Relaxed structures: K2AlH5

In K2AlH5, one Al atom in 4 was replaced by Si, Sn or Pb. All runs used one cell of 32 atoms, in which the atoms and the lattice relaxed.

K2AlH5 (P4/mmm), relaxed in r2SCAN:
{"group": "P4/mmm", "cell": {"a": 5.837, "c": 3.616}, "sites": [["Al", "1a", 0, 0, 0], ["H", "1b", 0, 0, 0.5], ["H", "4j", 0.2098, 0.2098, 0], ["K", "2e", 0, 0.5, 0.5]]}

K2AlH5 (P4/mmm), relaxed in r2SCAN+rVV10:
{"group": "P4/mmm", "cell": {"a": 5.792, "c": 3.605}, "sites": [["Al", "1a", 0, 0, 0], ["H", "1b", 0, 0, 0.5], ["H", "4j", 0.2114, 0.2114, 0], ["K", "2e", 0, 0.5, 0.5]]}

Si substituting for Al in K2AlH5 (P4/mmm), 1 in 4, spin-polarized, relaxed in r2SCAN:
{"group": "I4/mmm", "cell": {"a": 8.273, "c": 14.553}, "sites": [["Al", "2b", 0, 0, 0.5], ["Al", "4e", 0, 0, 0.2508], ["H", "4e", 0, 0, 0.1148], ["H", "4e", 0, 0, 0.3737], ["H", "8i", 0, 0.1941, 0], ["H", "8j", 0, 0.2094, 0.5], ["H", "16n", 0, 0.208, 0.2462], ["K", "16m", 0.2482, 0.2482, 0.3747], ["Si", "2a", 0, 0, 0]]}

Si substituting for Al in K2AlH5 (P4/mmm), 1 in 4, spin-polarized, relaxed in PBEsol:
{"group": "I4/mmm", "cell": {"a": 8.173, "c": 14.527}, "sites": [["Al", "2b", 0, 0, 0.5], ["Al", "4e", 0, 0, 0.2499], ["H", "4e", 0, 0, 0.1158], ["H", "4e", 0, 0, 0.3738], ["H", "8i", 0, 0.1987, 0], ["H", "8j", 0, 0.2138, 0.5], ["H", "16n", 0, 0.2123, 0.2462], ["K", "16m", 0.2478, 0.2478, 0.3745], ["Si", "2a", 0, 0, 0]]}

Si substituting for Al in K2AlH5 (P4/mmm), 1 in 4, spin-polarized, relaxed in r2SCAN+rVV10:
{"group": "I4/mmm", "cell": {"a": 8.204, "c": 14.498}, "sites": [["Al", "2b", 0, 0, 0.5], ["Al", "4e", 0, 0, 0.2508], ["H", "4e", 0, 0, 0.1152], ["H", "4e", 0, 0, 0.3738], ["H", "8i", 0, 0.1956, 0], ["H", "8j", 0, 0.2111, 0.5], ["H", "16n", 0, 0.2097, 0.2463], ["K", "16m", 0.2484, 0.2484, 0.3747], ["Si", "2a", 0, 0, 0]]}

Sn substituting for Al in K2AlH5 (P4/mmm), 1 in 4, spin-polarized, relaxed in r2SCAN:
{"group": "I4/mmm", "cell": {"a": 8.373, "c": 14.885}, "sites": [["Al", "2b", 0, 0, 0.5], ["Al", "4e", 0, 0, 0.2547], ["H", "4e", 0, 0, 0.1319], ["H", "4e", 0, 0, 0.3763], ["H", "8i", 0, 0.2341, 0], ["H", "8j", 0, 0.2065, 0.5], ["H", "16n", 0, 0.2071, 0.253], ["K", "16m", 0.2448, 0.2448, 0.3738], ["Sn", "2a", 0, 0, 0]]}

Sn substituting for Al in K2AlH5 (P4/mmm), 1 in 4, spin-polarized, relaxed in PBEsol:
{"group": "I4/mmm", "cell": {"a": 8.269, "c": 14.871}, "sites": [["Al", "2b", 0, 0, 0.5], ["Al", "4e", 0, 0, 0.2545], ["H", "4e", 0, 0, 0.1318], ["H", "4e", 0, 0, 0.3765], ["H", "8i", 0, 0.2375, 0], ["H", "8j", 0, 0.2107, 0.5], ["H", "16n", 0, 0.2109, 0.2529], ["K", "16m", 0.2446, 0.2446, 0.3738], ["Sn", "2a", 0, 0, 0]]}

Sn substituting for Al in K2AlH5 (P4/mmm), 1 in 4, spin-polarized, relaxed in r2SCAN+rVV10:
{"group": "I4/mmm", "cell": {"a": 8.294, "c": 14.837}, "sites": [["Al", "2b", 0, 0, 0.5], ["Al", "4e", 0, 0, 0.2546], ["H", "4e", 0, 0, 0.1319], ["H", "4e", 0, 0, 0.3762], ["H", "8i", 0, 0.2358, 0], ["H", "8j", 0, 0.2084, 0.5], ["H", "16n", 0, 0.209, 0.2527], ["K", "16m", 0.2452, 0.2452, 0.3738], ["Sn", "2a", 0, 0, 0]]}

Pb substituting for Al in K2AlH5 (P4/mmm), 1 in 4, spin-polarized, relaxed in r2SCAN:
{"group": "I4/mmm", "cell": {"a": 8.396, "c": 15.0}, "sites": [["Al", "2b", 0, 0, 0.5], ["Al", "4e", 0, 0, 0.2563], ["H", "4e", 0, 0, 0.1381], ["H", "4e", 0, 0, 0.3772], ["H", "8i", 0, 0.249, 0], ["H", "8j", 0, 0.2057, 0.5], ["H", "16n", 0, 0.2072, 0.2555], ["K", "16m", 0.2444, 0.2444, 0.3733], ["Pb", "2a", 0, 0, 0]]}

Pb substituting for Al in K2AlH5 (P4/mmm), 1 in 4, spin-polarized, relaxed in PBEsol:
{"group": "I4/mmm", "cell": {"a": 8.296, "c": 14.967}, "sites": [["Al", "2b", 0, 0, 0.5], ["Al", "4e", 0, 0, 0.256], ["H", "4e", 0, 0, 0.1372], ["H", "4e", 0, 0, 0.3774], ["H", "8i", 0, 0.2515, 0], ["H", "8j", 0, 0.2098, 0.5], ["H", "16n", 0, 0.2107, 0.2552], ["K", "16m", 0.2442, 0.2442, 0.3735], ["Pb", "2a", 0, 0, 0]]}

Pb substituting for Al in K2AlH5 (P4/mmm), 1 in 4, spin-polarized, relaxed in r2SCAN+rVV10:
{"group": "I4/mmm", "cell": {"a": 8.314, "c": 14.951}, "sites": [["Al", "2b", 0, 0, 0.5], ["Al", "4e", 0, 0, 0.2562], ["H", "4e", 0, 0, 0.138], ["H", "4e", 0, 0, 0.3771], ["H", "8i", 0, 0.2511, 0], ["H", "8j", 0, 0.2077, 0.5], ["H", "16n", 0, 0.2092, 0.2551], ["K", "16m", 0.245, 0.245, 0.3733], ["Pb", "2a", 0, 0, 0]]}
